Relaxed point defects in TlInS2 (R-3m)

Each is one defect in a periodic cell, named by the atoms that it adds and removes. Nearby atoms may have rearranged, and its site needn't be the most stable one. Unless it was free, the lattice is the bulk crystal's, which may come from another functional.

One S vacancy (In12S23Tl12, charge +2), loosely relaxed in r2SCAN:
47
Lattice="-7.7416 2.2348 -7.476 -1.9354 -7.8218 -7.476 -9.677 1.1174 7.476" pbc="T T T"
S -11.531 -4.514 -12.487
In -9.672 -3.121 -11.383
S -5.843 -5.609 -9.844
S -7.778 -2.256 -9.837
S -11.552 -2.227 -9.771
Tl -15.505 -4.453 -7.516
Tl -9.64 -1.117 -7.526
Tl -5.846 -1.126 -7.517
Tl -11.552 -4.488 -7.29
Tl -7.74 -4.479 -7.245
S -13.54 -3.38 -5.232
S -5.838 -3.361 -5.159
S -9.665 -3.332 -5.152
S -11.702 -0.05 -5.225
S -7.725 -6.704 -5.146
S -17.496 -3.394 -5.097
S -7.747 0.111 -5.011
In -9.877 1.005 -3.859
In -5.612 1.01 -3.906
In -15.503 -2.243 -3.766
In -13.522 -5.584 -3.744
In -9.668 -5.58 -3.705
In -5.781 -5.583 -3.691
In -11.639 -2.267 -3.736
In -7.726 -2.208 -3.694
In -3.87 -2.229 -3.723
In -13.588 1.111 -3.732
S -11.619 -4.456 -2.284
S -7.73 -4.462 -2.295
S -13.584 -1.136 -2.313
S -9.683 -1.093 -2.306
S -5.769 -1.066 -2.289
S -1.935 -1.115 -2.323
S -15.478 2.22 -2.285
S -11.583 2.213 -2.299
Tl -5.823 -3.366 -0.058
Tl -11.588 0.018 -0.128
Tl -3.864 0.031 -0.054
Tl -13.573 -3.375 -0.046
Tl -9.668 -3.368 -0.037
Tl -0.02 -0.007 -0.026
Tl -7.746 0.058 0.19
S -11.631 -2.136 2.208
S -13.479 1.062 2.21
S -7.766 -2.204 2.25
S -9.648 1.141 2.311
In -9.668 -1.093 3.736

One S vacancy (In12S23Tl12, charge -2), relaxed in r2SCAN:
47
Lattice="-7.7416 2.2348 -7.476 -1.9354 -7.8218 -7.476 -9.677 1.1174 7.476" pbc="T T T"
In -9.63 -3.592 -11.069
S -5.615 -5.423 -9.569
S -7.535 -2.178 -9.565
Tl -11.07 -4.568 -8.441
Tl -7.694 -4.463 -7.486
Tl -9.706 -1.219 -7.542
Tl -19.249 -4.406 -7.38
Tl -15.36 -4.554 -7.273
S -4.019 -6.756 -5.373
S -11.807 -0.092 -5.354
S -5.875 -3.382 -5.275
S -17.247 -3.256 -5.296
S -7.851 -0.042 -5.335
S -7.813 -6.739 -5.187
S -9.736 -3.384 -5.194
S -13.543 -3.413 -5.109
In -9.886 1.011 -4.163
In -9.72 -5.608 -3.752
In -5.886 -5.582 -3.804
In -11.624 -2.276 -3.778
In -7.795 -2.289 -3.807
In -13.592 1.135 -3.758
In -15.401 -2.189 -3.68
In -13.529 -5.569 -3.602
In -3.88 -2.226 -3.648
In -6.036 1.272 -3.441
S -9.663 -0.978 -2.454
S -7.845 -4.531 -2.351
S -11.478 2.207 -2.445
S -13.426 -1.05 -2.31
S -11.558 -4.428 -2.243
S -4.194 -4.373 -2.182
S -5.899 -1.434 -2.207
S -15.428 2.258 -2.221
S -1.922 -1.104 -2.119
Tl -7.639 0.286 -0.679
Tl -6.04 -3.477 -0.055
Tl -3.981 0.024 -0.079
Tl -13.416 -3.26 -0.027
Tl -15.349 0.055 -0.015
Tl -9.649 -3.193 0.246
Tl -11.562 0.062 0.304
S -7.805 -2.188 2.408
S -9.731 1.083 2.417
S -11.622 -2.239 2.536
S -13.593 1.146 2.568
In -9.658 -1.102 3.901

One S vacancy (In12S23Tl12, charge +1, atomic moments summing to 0.5 μB), relaxed in r2SCAN:
47
Lattice="-7.7416 2.2348 -7.476 -1.9354 -7.8218 -7.476 -9.677 1.1174 7.476" pbc="T T T"
S -11.537 -4.507 -12.542
In -9.67 -3.138 -11.403
S -5.863 -5.607 -9.849
S -11.543 -2.251 -9.76
S -7.786 -2.274 -9.844
Tl -15.505 -4.474 -7.496
Tl -3.903 -4.478 -7.511
Tl -9.597 -1.132 -7.546
Tl -5.822 -1.147 -7.513
Tl -11.55 -4.474 -7.321
Tl -7.765 -4.488 -7.235
S -17.481 -3.385 -5.166
S -13.535 -3.381 -5.222
S -11.712 -0.057 -5.219
S -7.726 -6.709 -5.12
S -5.824 -3.354 -5.146
S -9.668 -3.335 -5.127
S -7.745 0.113 -5.059
In -9.874 1.008 -3.885
In -5.623 1.025 -3.922
In -15.502 -2.242 -3.776
In -13.527 -5.59 -3.743
In -9.668 -5.586 -3.696
In -5.775 -5.586 -3.687
In -11.639 -2.259 -3.723
In -7.729 -2.205 -3.69
In -3.884 -2.233 -3.687
In -13.581 1.103 -3.721
S -11.635 -4.467 -2.287
S -7.735 -4.473 -2.277
S -13.594 -1.147 -2.294
S -9.688 -1.08 -2.31
S -1.94 -1.117 -2.302
S -5.792 -1.041 -2.282
S -15.487 2.201 -2.281
S -11.572 2.2 -2.311
Tl -5.82 -3.358 -0.076
Tl -11.582 0.025 -0.12
Tl -3.85 0.063 -0.077
Tl -9.709 -3.352 -0.024
Tl -0.016 -0.007 -0.009
Tl -7.73 0.066 0.16
S -11.625 -2.108 2.236
S -13.459 1.06 2.239
S -7.764 -2.2 2.257
S -9.634 1.151 2.315
In -9.67 -1.092 3.737

One S vacancy (In12S23Tl12, charge -1, atomic moments summing to 0.6 μB), relaxed in r2SCAN:
47
Lattice="-7.7416 2.2348 -7.476 -1.9354 -7.8218 -7.476 -9.677 1.1174 7.476" pbc="T T T"
In -9.601 -3.534 -11.126
S -11.802 -2.183 -9.682
S -7.627 -2.218 -9.656
S -5.707 -5.481 -9.646
Tl -11.08 -4.597 -8.34
Tl -9.675 -1.181 -7.508
Tl -7.694 -4.462 -7.437
Tl -19.283 -4.426 -7.416
Tl -15.38 -4.538 -7.336
S -17.292 -3.268 -5.313
S -11.769 -0.072 -5.301
S -7.776 -6.733 -5.155
S -3.926 -6.744 -5.239
S -9.718 -3.366 -5.162
S -5.869 -3.378 -5.22
S -7.814 -0.002 -5.239
S -13.548 -3.403 -5.143
In -9.868 1.009 -4.063
In -5.86 -5.585 -3.757
In -11.642 -2.278 -3.765
In -7.782 -2.27 -3.758
In -13.544 -5.58 -3.66
In -9.718 -5.607 -3.745
In -15.419 -2.203 -3.729
In -3.885 -2.221 -3.671
In -13.602 1.12 -3.748
In -6.022 1.302 -3.503
S -9.669 -0.999 -2.392
S -11.492 2.203 -2.379
S -7.819 -4.516 -2.316
S -11.587 -4.441 -2.257
S -13.477 -1.075 -2.301
S -5.867 -1.311 -2.2
S -1.936 -1.115 -2.183
S -15.449 2.238 -2.238
Tl -7.663 0.284 -0.569
Tl -5.943 -3.448 -0.062
Tl -3.92 0.024 -0.054
Tl -13.467 -3.298 -0.034
Tl -15.404 0.042 -0.003
Tl -9.655 -3.217 0.159
Tl -11.587 0.058 0.234
S -7.796 -2.199 2.36
S -9.723 1.097 2.363
S -11.639 -2.265 2.481
S -13.634 1.149 2.522
In -9.671 -1.1 3.83

One In vacancy (In11S24Tl12, charge -3), relaxed in r2SCAN:
47
Lattice="-7.7416 2.2348 -7.476 -1.9354 -7.8218 -7.476 -9.677 1.1174 7.476" pbc="T T T"
In -9.671 -3.367 -11.216
S -9.662 -5.591 -9.763
S -5.815 -5.592 -9.829
S -7.743 -2.255 -9.83
S -11.564 -2.237 -9.769
Tl -15.556 -4.473 -7.679
Tl -11.534 -4.48 -7.275
Tl -9.676 -1.061 -7.278
Tl -7.749 -4.475 -7.232
S -7.595 -6.764 -5.228
S -17.43 -3.36 -5.196
S -13.55 -3.363 -5.249
S -9.651 -3.199 -5.227
S -3.854 -6.708 -5.132
S -5.835 -3.373 -5.101
S -11.574 0.019 -5.079
S -7.736 0.014 -5.134
In -13.524 -5.597 -3.804
In -15.501 -2.25 -3.8
In -5.825 -5.589 -3.681
In -11.578 -2.295 -3.741
In -7.744 -2.261 -3.682
In -3.872 -2.239 -3.741
In -9.654 1.125 -3.686
In -5.811 1.121 -3.742
In -13.581 1.171 -3.748
S -13.584 -1.143 -2.408
S -1.903 -1.105 -2.38
S -11.76 -4.419 -2.255
S -5.772 -1.092 -2.294
S -15.507 2.071 -2.259
S -9.665 -1.126 -2.238
S -11.608 2.236 -2.239
S -7.587 -4.39 -2.131
Tl -9.711 -3.422 -0.21
Tl -13.598 -3.325 -0.205
Tl -15.478 -0.064 -0.207
Tl -5.742 -3.316 -0.142
Tl -11.672 -0.043 0.139
Tl -3.819 -0.029 0.196
Tl -7.704 0.064 0.203
S -9.828 1.028 2.121
S -7.751 -2.233 2.229
S -11.646 -2.271 2.294
S -13.597 1.11 2.287
In -9.67 -1.098 3.674
Tl -9.665 1.115 7.223

One interstitial S atom (In12S25Tl12, charge -2), loosely relaxed in r2SCAN:
49
Lattice="-7.7416 2.2348 -7.476 -1.9354 -7.8218 -7.476 -9.677 1.1174 7.476" pbc="T T T"
S -11.591 -4.459 -12.385
In -9.64 -3.324 -11.093
S -5.718 -5.482 -9.867
S -7.599 -2.214 -9.878
S -9.542 -5.518 -9.632
S -11.495 -2.213 -9.537
Tl -3.735 -5.02 -7.669
Tl -6.274 -0.659 -7.7
Tl -11.542 -4.53 -7.467
Tl -13.541 -1.118 -7.461
Tl -9.58 -1.092 -7.467
Tl -15.59 -4.621 -7.433
Tl -7.25 -4.178 -7.439
Tl -7.871 2.178 -7.01
S -13.576 -3.406 -5.397
S -11.454 0.102 -5.343
S -7.66 -6.635 -5.211
S -17.445 -3.367 -5.169
S -9.575 -3.324 -5.208
S -7.719 0.015 -4.907
S -5.889 -3.424 -4.718
In -11.561 -2.223 -3.964
In -13.512 1.151 -3.961
In -15.402 -2.198 -3.889
In -13.532 -5.595 -3.811
In -9.68 -5.595 -3.845
In -3.857 -2.229 -3.62
In -5.757 1.132 -3.618
In -5.818 -5.594 -3.452
In -7.738 -2.255 -3.464
In -9.615 1.147 -3.549
S -13.412 -1.051 -2.719
S -11.584 -4.425 -2.513
S -15.422 2.233 -2.521
S -1.858 -1.089 -2.294
S -9.705 -1.143 -2.243
S -11.636 2.199 -2.234
S -7.878 -4.554 -2.06
S -5.723 -1.046 -2.068
Tl -9.853 -3.364 0.036
Tl -11.917 -0.174 0.026
Tl -7.755 0.087 0.019
Tl -3.788 0.085 0.009
S -14.33 -1.497 0.183
S -7.798 -2.238 2.083
S -9.709 1.105 2.218
S -11.656 -2.255 2.419
S -13.579 1.099 2.427
In -9.669 -1.101 3.65

One interstitial S atom (In12S25Tl12, charge -1, atomic moments summing to 0.7 μB), loosely relaxed in r2SCAN:
49
Lattice="-7.7416 2.2348 -7.476 -1.9354 -7.8218 -7.476 -9.677 1.1174 7.476" pbc="T T T"
Tl -9.727 -5.605 -14.504
S -11.584 -4.505 -12.41
In -9.654 -3.329 -11.1
S -5.735 -5.535 -9.837
S -7.652 -2.204 -9.836
S -9.57 -5.531 -9.617
S -11.539 -2.197 -9.631
Tl -3.747 -5.142 -7.672
Tl -6.346 -0.649 -7.683
Tl -11.573 -4.484 -7.466
Tl -7.405 -4.28 -7.515
Tl -13.548 -1.118 -7.451
Tl -9.674 -1.074 -7.456
Tl -15.557 -4.541 -7.438
S -13.559 -3.356 -5.292
S -7.648 -6.653 -5.219
S -9.588 -3.293 -5.219
S -11.531 0.054 -5.198
S -17.438 -3.361 -5.122
S -5.784 -3.34 -4.936
S -7.759 0.045 -4.937
In -9.647 -5.57 -3.871
In -13.514 -5.583 -3.817
In -15.424 -2.205 -3.807
In -11.568 -2.227 -3.843
In -13.52 1.153 -3.84
In -3.816 -2.208 -3.662
In -5.79 -5.575 -3.588
In -7.72 -2.229 -3.59
In -5.774 1.123 -3.626
In -9.65 1.13 -3.513
S -11.549 -4.445 -2.473
S -13.483 -1.085 -2.512
S -15.428 2.278 -2.478
S -1.846 -1.075 -2.317
S -7.771 -4.492 -2.224
S -9.685 -1.156 -2.222
S -5.727 -1.084 -2.157
S -11.642 2.238 -2.219
Tl -9.764 -3.382 0.037
Tl -7.735 0.041 0.012
Tl -3.824 -0.009 0.018
S -14.359 -1.563 0.115
Tl -11.84 -0.134 0.105
S -7.755 -2.238 2.185
S -9.677 1.122 2.205
S -11.613 -2.265 2.369
S -13.568 1.135 2.378
In -9.657 -1.093 3.652

One interstitial Tl atom (In12S24Tl13, charge +3), loosely relaxed in r2SCAN:
49
Lattice="-7.7416 2.2348 -7.476 -1.9354 -7.8218 -7.476 -9.677 1.1174 7.476" pbc="T T T"
Tl -9.66 -5.579 -14.92
In -9.699 -3.465 -11.004
S -9.805 -5.661 -9.671
S -5.83 -5.522 -9.663
S -11.634 -2.315 -9.672
S -7.688 -2.293 -9.676
Tl -15.483 -4.475 -7.409
Tl -7.742 -4.463 -7.421
Tl -9.643 -1.164 -7.419
Tl -13.563 -1.136 -7.397
Tl -11.654 -4.52 -7.319
S -7.787 -6.642 -5.175
S -3.842 -6.62 -5.168
S -9.655 -3.415 -5.165
S -5.671 -3.266 -5.162
S -11.616 -0.002 -5.238
S -7.656 -0.014 -5.156
S -17.506 -3.404 -5.088
S -13.605 -3.414 -5.105
In -11.607 -2.298 -3.89
In -9.634 1.145 -3.944
In -13.595 1.157 -3.901
In -5.783 -5.468 -3.841
In -15.59 -2.3 -3.794
In -7.63 -2.274 -3.829
In -9.567 -5.524 -3.571
In -13.551 -5.521 -3.462
In -5.917 1.155 -3.516
In -3.915 -2.261 -3.409
S -9.663 -1.154 -2.425
S -13.525 -1.11 -2.405
S -11.628 2.268 -2.433
S -11.554 -4.414 -2.25
S -7.649 -4.425 -2.276
S -15.392 2.247 -2.26
S -5.889 -1.104 -2.184
S -1.922 -1.125 -2.134
Tl -11.556 0.038 -1.26
Tl -13.511 -3.297 -0.035
Tl -15.417 0.013 -0.044
Tl -9.682 -3.349 0.068
Tl -3.898 0.045 0.054
Tl -7.822 -0.008 0.151
Tl -11.683 -0.029 1.379
S -7.821 -2.25 2.359
S -11.588 -2.269 2.532
S -9.699 1.114 2.512
S -13.563 1.156 2.556
In -9.617 -1.156 3.996

One interstitial Tl atom (In12S24Tl13, charge +1), loosely relaxed in r2SCAN:
49
Lattice="-7.7416 2.2348 -7.476 -1.9354 -7.8218 -7.476 -9.677 1.1174 7.476" pbc="T T T"
In -9.671 -3.38 -11.131
S -5.771 -5.518 -9.886
S -7.661 -2.232 -9.889
S -9.674 -5.589 -9.709
S -11.556 -2.242 -9.638
Tl -5.569 -3.207 -8.127
Tl -11.669 -4.519 -7.511
Tl -15.469 -4.437 -7.534
Tl -9.585 -1.135 -7.494
Tl -8.09 -4.691 -7.274
Tl -3.334 -4.933 -7.111
Tl -5.947 -0.403 -7.116
S -13.549 -3.398 -5.314
S -7.72 -6.683 -5.16
S -17.515 -3.406 -5.224
S -9.647 -3.335 -5.167
S -11.559 0.038 -5.239
S -3.903 -6.729 -4.999
S -5.827 -3.363 -4.962
S -7.782 -0.008 -5.001
In -15.502 -2.243 -4.034
In -11.615 -2.24 -3.853
In -13.533 -5.588 -3.787
In -9.703 -5.6 -3.787
In -13.552 1.115 -3.849
In -5.829 1.134 -3.656
In -5.802 -5.575 -3.609
In -3.901 -2.257 -3.618
In -7.729 -2.235 -3.61
In -9.714 1.095 -3.63
S -13.503 -1.097 -2.529
S -11.602 -4.476 -2.424
S -15.481 2.242 -2.426
S -9.726 -1.155 -2.256
S -1.906 -1.103 -2.3
S -11.665 2.203 -2.258
S -7.792 -4.5 -2.216
S -5.779 -1.078 -2.164
Tl -9.647 -3.353 -0.059
Tl -5.754 -3.325 -0.01
Tl -11.752 -0.077 0.019
Tl -7.818 -0.031 -0.038
Tl -3.839 0.078 -0.005
S -7.779 -2.204 2.16
S -9.737 1.087 2.232
S -11.683 -2.254 2.38
S -13.598 1.064 2.386
In -9.667 -1.104 3.684
Tl -9.686 1.118 7.246

One interstitial Tl atom (In12S24Tl13, charge +2, atomic moments summing to 0.7 μB), loosely relaxed in r2SCAN:
49
Lattice="-7.7416 2.2348 -7.476 -1.9354 -7.8218 -7.476 -9.677 1.1174 7.476" pbc="T T T"
In -9.691 -3.443 -11.016
S -9.779 -5.647 -9.704
S -5.813 -5.513 -9.634
S -11.649 -2.316 -9.638
S -7.677 -2.283 -9.639
Tl -15.462 -4.505 -7.413
Tl -7.741 -4.466 -7.42
Tl -19.308 -4.446 -7.441
Tl -9.644 -1.168 -7.417
Tl -13.593 -1.146 -7.398
Tl -11.663 -4.56 -7.335
S -7.801 -6.653 -5.205
S -3.828 -6.622 -5.202
S -9.67 -3.425 -5.2
S -11.626 -0.005 -5.245
S -7.649 -0.004 -5.194
S -17.462 -3.375 -5.102
S -13.593 -3.439 -5.126
S -5.701 -3.286 -5.131
In -9.625 1.147 -3.964
In -11.605 -2.304 -3.902
In -13.601 1.162 -3.91
In -5.79 -5.493 -3.825
In -15.568 -2.283 -3.778
In -7.657 -2.269 -3.819
In -9.59 -5.539 -3.585
In -13.553 -5.518 -3.454
In -5.892 1.15 -3.534
In -3.922 -2.264 -3.395
S -9.616 -1.164 -2.485
S -13.571 -1.136 -2.456
S -11.61 2.31 -2.49
S -7.695 -4.45 -2.261
S -11.566 -4.385 -2.232
S -5.896 -1.114 -2.159
S -15.377 2.221 -2.237
S -1.917 -1.116 -2.12
Tl -11.559 0.034 -1.289
Tl -13.496 -3.259 -0.025
Tl -15.373 -0.001 -0.03
Tl -9.7 -3.319 0.068
Tl -7.854 0.002 0.141
Tl -3.899 0.051 0.056
Tl -11.67 -0.028 1.405
S -7.841 -2.221 2.344
S -11.609 -2.31 2.597
S -9.652 1.138 2.567
S -13.61 1.167 2.606
In -9.617 -1.16 4.016

One interstitial In atom (In13S24Tl12, charge +3), relaxed in r2SCAN:
49
Lattice="-7.7416 2.2348 -7.476 -1.9354 -7.8218 -7.476 -9.677 1.1174 7.476" pbc="T T T"
Tl -9.673 -5.585 -14.914
In -9.692 -3.473 -11.014
S -9.796 -5.654 -9.658
S -5.841 -5.544 -9.695
S -11.613 -2.302 -9.692
S -7.711 -2.298 -9.701
Tl -15.474 -4.459 -7.425
Tl -11.658 -4.496 -7.36
Tl -7.745 -4.468 -7.402
Tl -9.637 -1.151 -7.408
Tl -13.552 -1.124 -7.388
S -7.788 -6.648 -5.166
S -3.841 -6.63 -5.153
S -9.658 -3.413 -5.158
S -5.7 -3.282 -5.154
S -11.614 0 -5.248
S -17.502 -3.403 -5.105
S -13.599 -3.405 -5.105
S -7.665 -0.008 -5.146
In -11.607 -2.28 -3.871
In -13.583 1.148 -3.881
In -9.65 1.133 -3.899
In -5.784 -5.496 -3.816
In -15.58 -2.293 -3.792
In -7.66 -2.26 -3.807
In -9.55 -5.515 -3.555
In -13.551 -5.5 -3.481
In -3.945 -2.273 -3.45
In -5.92 1.164 -3.531
S -13.519 -1.102 -2.401
S -9.691 -1.132 -2.411
S -11.624 2.231 -2.419
S -11.551 -4.426 -2.254
S -7.64 -4.417 -2.267
S -15.406 2.257 -2.26
S -5.868 -1.089 -2.208
S -1.934 -1.129 -2.215
Tl -11.589 0.023 -1.1
Tl -13.522 -3.305 -0.013
Tl -15.425 0.005 -0.013
Tl -9.662 -3.356 0.053
Tl -7.798 -0.025 0.117
Tl -3.883 0.044 0.072
In -11.64 -0.017 1.526
S -11.593 -2.266 2.433
S -7.816 -2.243 2.363
S -13.564 1.145 2.447
S -9.695 1.117 2.448
In -9.6 -1.169 3.992

One interstitial In atom (In13S24Tl12, charge +1), loosely relaxed in r2SCAN:
49
Lattice="-7.7416 2.2348 -7.476 -1.9354 -7.8218 -7.476 -9.677 1.1174 7.476" pbc="T T T"
S -11.659 -4.499 -12.444
In -9.684 -3.383 -11.113
S -5.754 -5.468 -9.87
S -7.61 -2.24 -9.878
S -9.651 -5.576 -9.677
S -11.549 -2.23 -9.616
In -5.522 -3.17 -8.337
Tl -15.506 -4.48 -7.552
Tl -11.643 -4.517 -7.506
Tl -9.583 -1.117 -7.483
Tl -7.941 -4.607 -7.243
Tl -3.445 -4.914 -7.111
Tl -5.985 -0.499 -7.105
S -13.547 -3.411 -5.328
S -7.711 -6.671 -5.179
S -17.54 -3.425 -5.196
S -9.633 -3.332 -5.179
S -11.562 0.034 -5.226
S -7.793 -0.018 -4.968
S -5.826 -3.368 -4.935
In -15.512 -2.249 -4.128
In -11.604 -2.255 -3.871
In -13.558 1.138 -3.866
In -13.529 -5.59 -3.789
In -9.707 -5.605 -3.812
In -5.803 -5.571 -3.587
In -3.893 -2.253 -3.613
In -7.719 -2.239 -3.588
In -9.714 1.095 -3.597
In -5.834 1.122 -3.632
S -13.513 -1.099 -2.56
S -11.599 -4.47 -2.446
S -15.475 2.24 -2.446
S -1.894 -1.093 -2.298
S -7.799 -4.505 -2.208
S -9.74 -1.168 -2.246
S -11.678 2.195 -2.243
S -5.761 -1.08 -2.137
Tl -9.702 -3.362 -0.076
Tl -5.769 -3.336 -0.018
Tl -11.783 -0.09 0.022
Tl -7.804 -0.009 -0.033
Tl -3.82 0.063 0.007
S -7.788 -2.195 2.149
S -9.75 1.082 2.21
S -11.681 -2.274 2.402
S -13.614 1.074 2.409
In -9.67 -1.094 3.68
Tl -9.676 1.127 7.292

One interstitial In atom (In13S24Tl12, charge +2, atomic moments summing to 0.6 μB), relaxed in r2SCAN:
49
Lattice="-7.7416 2.2348 -7.476 -1.9354 -7.8218 -7.476 -9.677 1.1174 7.476" pbc="T T T"
In -9.688 -3.446 -11.037
S -9.767 -5.641 -9.702
S -5.829 -5.536 -9.666
S -11.625 -2.306 -9.653
S -7.706 -2.287 -9.669
Tl -19.316 -4.452 -7.428
Tl -15.458 -4.493 -7.423
Tl -11.667 -4.541 -7.366
Tl -7.747 -4.471 -7.405
Tl -9.636 -1.163 -7.405
Tl -13.586 -1.14 -7.394
S -11.624 -0.004 -5.256
S -7.797 -6.66 -5.196
S -3.83 -6.627 -5.19
S -9.673 -3.418 -5.191
S -7.653 -0.002 -5.182
S -17.456 -3.369 -5.127
S -13.583 -3.436 -5.126
S -5.715 -3.296 -5.117
In -11.608 -2.285 -3.888
In -13.589 1.149 -3.894
In -9.637 1.138 -3.928
In -5.793 -5.515 -3.796
In -15.558 -2.276 -3.78
In -7.676 -2.263 -3.792
In -9.577 -5.532 -3.581
In -5.892 1.156 -3.557
In -13.55 -5.498 -3.457
In -3.942 -2.274 -3.415
S -9.651 -1.139 -2.468
S -11.608 2.261 -2.472
S -13.565 -1.13 -2.445
S -11.561 -4.4 -2.242
S -7.691 -4.449 -2.241
S -5.876 -1.096 -2.177
S -1.922 -1.118 -2.179
S -15.391 2.235 -2.247
Tl -11.591 0.012 -1.15
Tl -13.507 -3.275 -0.007
Tl -15.389 -0.006 -0.006
Tl -9.69 -3.321 0.06
Tl -7.836 -0.008 0.113
Tl -3.891 0.052 0.069
In -11.633 -0.005 1.523
S -7.835 -2.214 2.345
S -11.619 -2.266 2.506
S -13.58 1.141 2.511
S -9.667 1.13 2.499
In -9.599 -1.168 4.015

S in place of one Tl atom (In12S25Tl11, charge +3), loosely relaxed in r2SCAN:
48
Lattice="-7.7416 2.2348 -7.476 -1.9354 -7.8218 -7.476 -9.677 1.1174 7.476" pbc="T T T"
In -9.791 -3.32 -11.246
S -5.918 -5.587 -9.978
S -9.614 -5.57 -9.945
S -7.743 -2.33 -9.943
S -11.644 -2.262 -9.765
Tl -15.412 -4.499 -7.623
Tl -9.645 -1.054 -7.567
Tl -11.565 -4.496 -7.523
Tl -13.547 -1.148 -7.453
Tl -5.887 -1.084 -7.497
Tl -7.787 -4.417 -7.447
Tl -3.918 -4.428 -7.3
S -17.743 -3.508 -5.836
S -11.633 0.112 -5.284
S -7.747 -6.728 -5.194
S -3.931 -6.651 -5.218
S -5.856 -3.363 -5.175
S -7.786 -0.09 -5.243
S -9.784 -3.457 -5.017
S -13.484 -3.382 -5.014
In -11.566 -2.001 -3.922
In -13.742 -5.724 -3.85
In -5.835 -5.577 -3.759
In -5.896 0.936 -3.796
In -9.644 1.144 -3.842
In -9.565 -5.708 -3.703
In -7.797 -2.257 -3.736
In -3.895 -2.285 -3.734
In -13.522 1.154 -3.7
In -15.26 -2.12 -3.559
S -9.693 -1.063 -2.367
S -7.773 -4.491 -2.268
S -5.837 -1.181 -2.277
S -1.998 -1.157 -2.325
S -11.551 2.242 -2.346
S -13.365 -1.127 -2.201
S -15.422 2.175 -2.227
S -11.549 -4.952 -1.219
Tl -7.71 0.08 -0.08
Tl -3.802 0.1 -0.141
Tl -9.537 -3.05 0.03
Tl -11.527 0.045 -0.014
S -11.375 -6.316 0.235
S -11.658 -2.265 2.248
S -13.651 1.04 2.206
S -7.691 -2.253 2.376
S -9.688 1.187 2.499
In -9.678 -1.118 3.765

S in place of one Tl atom (In12S25Tl11, charge +2, atomic moments summing to 0.7 μB), loosely relaxed in r2SCAN:
48
Lattice="-7.7416 2.2348 -7.476 -1.9354 -7.8218 -7.476 -9.677 1.1174 7.476" pbc="T T T"
In -9.782 -3.326 -11.294
S -5.925 -5.575 -9.982
S -7.736 -2.356 -9.975
S -9.63 -5.562 -9.904
S -11.617 -2.257 -9.76
Tl -15.472 -4.495 -7.598
Tl -9.61 -1.064 -7.559
Tl -11.578 -4.49 -7.539
Tl -13.546 -1.162 -7.488
Tl -5.886 -1.106 -7.499
Tl -3.912 -4.451 -7.353
Tl -7.78 -4.416 -7.433
S -19.033 -4.102 -7.253
S -17.795 -3.44 -5.722
S -11.613 0.102 -5.306
S -7.766 -6.709 -5.193
S -3.962 -6.641 -5.194
S -7.791 -0.065 -5.22
S -5.87 -3.357 -5.139
S -9.778 -3.457 -5.008
S -13.469 -3.398 -5.024
In -11.568 -2.007 -3.928
In -13.75 -5.728 -3.844
In -5.911 0.963 -3.779
In -9.651 1.166 -3.827
In -9.588 -5.712 -3.656
In -5.833 -5.577 -3.737
In -7.782 -2.252 -3.72
In -3.909 -2.28 -3.725
In -13.517 1.149 -3.744
In -15.251 -2.123 -3.594
S -9.705 -1.074 -2.373
S -7.767 -4.499 -2.259
S -1.995 -1.155 -2.327
S -15.416 2.12 -2.272
S -11.572 2.228 -2.343
S -5.84 -1.161 -2.245
S -13.361 -1.117 -2.239
S -11.432 -4.995 -1.289
Tl -7.723 0.076 -0.069
Tl -3.773 0.116 -0.102
Tl -9.561 -3.058 0.024
Tl -11.548 0.064 -0.018
S -11.67 -2.226 2.243
S -13.672 1.047 2.225
S -7.683 -2.265 2.34
S -9.691 1.192 2.502
In -9.68 -1.134 3.746

S in place of one In atom (In11S25Tl12, charge +1), relaxed in r2SCAN:
48
Lattice="-7.7416 2.2348 -7.476 -1.9354 -7.8218 -7.476 -9.677 1.1174 7.476" pbc="T T T"
Tl -9.682 -5.587 -14.93
In -9.686 -3.347 -11.217
S -9.684 -5.59 -9.803
S -5.77 -5.598 -9.752
S -11.651 -2.241 -9.803
S -7.718 -2.211 -9.752
Tl -11.623 -4.491 -7.498
Tl -7.735 -4.472 -7.49
Tl -9.67 -1.198 -7.477
Tl -13.58 -1.147 -7.476
Tl -15.463 -4.445 -7.45
S -3.915 -6.695 -5.212
S -5.796 -3.337 -5.244
S -11.641 -0.017 -5.237
S -7.757 -0.028 -5.212
S -7.914 -6.631 -5.139
S -9.695 -3.515 -5.149
S -13.535 -3.35 -5.112
S -17.408 -3.347 -5.143
In -5.829 -5.584 -3.784
In -7.754 -2.258 -3.791
In -9.681 1.113 -3.786
In -13.515 -5.581 -3.687
S -9.678 -5.617 -3.746
In -15.464 -2.229 -3.697
In -11.614 -2.244 -3.742
In -3.87 -2.238 -3.743
In -13.547 1.108 -3.743
In -5.805 1.105 -3.738
S -7.846 -4.538 -2.409
S -9.688 -1.136 -2.377
S -11.628 2.226 -2.381
S -11.453 -4.547 -2.332
S -5.828 -1.155 -2.328
S -13.509 -1.098 -2.232
S -1.94 -1.128 -2.249
Tl -13.481 -3.387 -0.001
Tl -9.646 -3.355 0.009
Tl -11.574 0.026 -0.023
Tl -7.77 -0.011 -0.036
Tl -3.938 0.026 -0.015
Tl -15.484 0.081 0.014
S -11.579 -2.202 2.324
S -13.497 1.126 2.329
S -7.734 -2.219 2.365
S -9.542 1.19 2.407
In -9.66 -1.103 3.783
S -7.722 0.181 5.132
